Relaxed surfaces of SrNi2Sb2 (I4/mmm)

Miller indices refer to the conventional cell with roughly a = 4.4 Å, c = 10.8 Å. A slab's termination, or an adsorbate's site, needn't be the most stable one. Unless it was free, the lattice is the bulk crystal's, which may come from another functional.

A (114) slab (8 Ni, 8 Sb and 4 Sr atoms), relaxed in RPBE with the first 10 atoms held:
20
Lattice="6.3982 0 0 3.1991 8.4332 0 0 0 22.829" pbc="T T F"
Sr 6.398 6.006 9.784
Sb 6.398 2.569 10.691
Ni 1.6 0.576 10.826
Ni 4.799 0.576 10.826
Sb 3.199 7.017 10.961
Sr 3.199 3.579 11.868
Sb 3.199 0.142 12.775
Ni 4.799 6.582 12.91
Ni 7.998 6.582 12.91
Sb 6.398 4.589 13.045
Sr 6.398 0.284 8.015
Sb 3.199 5.034 8.515
Sb 3.199 0.735 8.735
Ni 1.944 2.919 9.156
Ni 4.454 2.919 9.156
Sr 6.398 1.186 13.965
Ni 1.949 4.178 14.512
Ni 4.449 4.178 14.512
Sb 3.199 6.322 14.876
Sb 3.199 2.092 15.189

A (114) slab (8 Ni, 8 Sb and 4 Sr atoms), relaxed in RPBE with the first 10 atoms held:
20
Lattice="6.3982 0 0 3.1991 8.4332 0 0 0 22.829" pbc="T T F"
Sr 6.398 0.284 6.765
Sb 3.199 5.034 7.265
Sb 3.199 0.735 7.485
Ni 1.944 2.919 7.906
Ni 4.454 2.919 7.906
Sr 6.398 6.006 8.534
Sb 6.398 2.569 9.441
Ni 1.6 0.576 9.576
Ni 4.799 0.576 9.576
Sb 3.199 7.017 9.711
Sr 3.199 3.678 10.613
Sb 3.199 0.411 11.639
Ni 4.912 6.792 11.613
Ni 7.884 6.792 11.613
Sb 6.398 4.758 11.856
Sr 6.398 1.379 12.753
Ni 1.959 4.352 13.283
Ni 4.44 4.352 13.283
Sb 3.199 6.513 13.492
Sb 3.199 2.291 14.033

A (114) slab with H added as an adsorbate (1 H, 8 Ni, 8 Sb and 4 Sr atoms), relaxed in RPBE with the first 10 atoms held:
21
Lattice="6.3982 0 0 3.1991 8.4332 0 0 0 22.829" pbc="T T F"
Sr 6.398 0.284 6.765
Sb 3.199 5.034 7.265
Sb 3.199 0.735 7.485
Ni 1.944 2.919 7.906
Ni 4.454 2.919 7.906
Sr 6.398 6.006 8.534
Sb 6.398 2.569 9.441
Ni 1.6 0.576 9.576
Ni 4.799 0.576 9.576
Sb 3.199 7.017 9.711
Sr 3.199 3.584 10.718
Sb 3.199 0.196 11.688
Sb 6.398 5.003 11.683
Ni 4.559 6.731 11.799
Ni 8.237 6.731 11.799
Sr 6.398 1.164 12.8
Ni 5.11 3.981 13.544
Ni 7.686 3.981 13.544
Sb 3.199 5.68 13.735
Sb 3.199 2.384 14.039
H 6.398 3.327 14.292

A (114) slab with H added as an adsorbate (1 H, 8 Ni, 8 Sb and 4 Sr atoms), relaxed in RPBE with the first 10 atoms held:
21
Lattice="6.3982 0 0 3.1991 8.4332 0 0 0 22.829" pbc="T T F"
Sb 3.199 2.092 6.39
Sb 3.199 6.322 6.703
Ni 1.949 4.178 7.067
Ni 4.449 4.178 7.067
Sr 6.398 1.186 7.614
Sb 6.398 4.589 8.534
Ni 4.799 6.582 8.669
Ni 7.998 6.582 8.669
Sb 3.199 0.142 8.804
Sr 3.199 3.579 9.711
Sb 3.199 7 10.682
Sb 6.398 2.312 10.751
Ni 1.795 0.476 10.889
Ni 4.603 0.476 10.889
Sr 6.398 5.914 11.875
Ni 1.364 2.997 12.759
Ni 5.034 2.997 12.759
Sb 3.199 1.118 12.981
Sb 3.199 4.801 13.053
Sr 6.398 0.222 13.667
H 6.398 2.847 13.7

A (114) slab with H added as an adsorbate (1 H, 8 Ni, 8 Sb and 4 Sr atoms), relaxed in RPBE with the first 10 atoms held:
21
Lattice="6.3982 0 0 3.1991 8.4332 0 0 0 22.829" pbc="T T F"
Sr 6.398 0.284 6.765
Sb 3.199 5.034 7.265
Sb 3.199 0.735 7.485
Ni 1.944 2.919 7.906
Ni 4.454 2.919 7.906
Sr 6.398 6.006 8.534
Sb 6.398 2.569 9.441
Ni 1.6 0.576 9.576
Ni 4.799 0.576 9.576
Sb 3.199 7.017 9.711
Sr 3.217 3.678 10.628
Ni 5.023 6.833 11.43
Sb 3.257 0.418 11.643
Ni 7.921 6.721 11.685
Sb 6.34 4.757 11.948
Sr 6.334 1.343 12.772
Ni 2.021 4.346 13.207
Sb 3.418 6.387 13.412
Ni 4.521 4.05 13.587
Sb 2.967 2.185 14.091
H 5.568 3.214 14.294

A (114) slab with S added as an adsorbate (8 Ni, 1 S, 8 Sb and 4 Sr atoms), relaxed in RPBE with the first 10 atoms held:
21
Lattice="6.3982 0 0 3.1991 8.4332 0 0 0 22.829" pbc="T T F"
Sb 3.199 2.092 6.39
Sb 3.199 6.322 6.703
Ni 1.949 4.178 7.067
Ni 4.449 4.178 7.067
Sr 6.398 1.186 7.614
Sb 6.398 4.589 8.534
Ni 4.799 6.582 8.669
Ni 7.998 6.582 8.669
Sb 3.199 0.142 8.804
Sr 3.199 3.579 9.711
Sb 3.199 7.037 10.651
Ni 1.771 0.486 10.907
Ni 4.628 0.486 10.907
Sb 6.398 2.338 10.852
Sr 6.398 5.745 11.981
Ni 1.845 2.855 12.654
Ni 4.553 2.855 12.654
Sb 3.199 0.692 13.044
Sb 3.199 4.981 13
Sr 6.398 0.276 13.766
S 6.398 3.217 13.878

A (114) slab with S added as an adsorbate (8 Ni, 1 S, 8 Sb and 4 Sr atoms), relaxed in RPBE with the first 10 atoms held:
21
Lattice="6.3982 0 0 3.1991 8.4332 0 0 0 22.829" pbc="T T F"
Sr 6.398 0.284 6.765
Sb 3.199 5.034 7.265
Sb 3.199 0.735 7.485
Ni 1.944 2.919 7.906
Ni 4.454 2.919 7.906
Sr 6.398 6.006 8.534
Sb 6.398 2.569 9.441
Ni 1.6 0.576 9.576
Ni 4.799 0.576 9.576
Sb 3.199 7.017 9.711
Sr 3.199 3.681 10.674
Sb 3.199 0.396 11.639
Ni 4.906 6.789 11.583
Ni 7.89 6.789 11.583
Sb 6.398 4.779 11.86
Sr 6.398 1.342 12.847
Sb 3.199 6.354 13.481
Ni 1.875 4.205 13.583
Ni 4.523 4.205 13.583
Sb 3.199 2.11 14.064
S 6.398 3.879 14.642

A (114) slab (8 Ni, 8 Sb and 4 Sr atoms), relaxed in RPBE with the first 10 atoms held:
20
Lattice="6.3982 0 0 3.1991 8.4332 0 0 0 22.829" pbc="T T F"
Sb 3.199 2.092 6.39
Sb 3.199 6.322 6.703
Ni 1.949 4.178 7.067
Ni 4.449 4.178 7.067
Sr 6.398 1.186 7.614
Sb 6.398 4.589 8.534
Ni 4.799 6.582 8.669
Ni 7.998 6.582 8.669
Sb 3.199 0.142 8.804
Sr 3.199 3.579 9.711
Sb 3.199 6.998 10.649
Ni 1.774 0.449 10.927
Ni 4.624 0.449 10.927
Sb 6.398 2.34 10.971
Sr 6.398 5.767 11.834
Ni 1.962 2.747 12.457
Ni 4.436 2.747 12.457
Sb 3.199 0.58 13.096
Sb 3.199 4.872 13.095
Sr 6.398 0.113 13.664
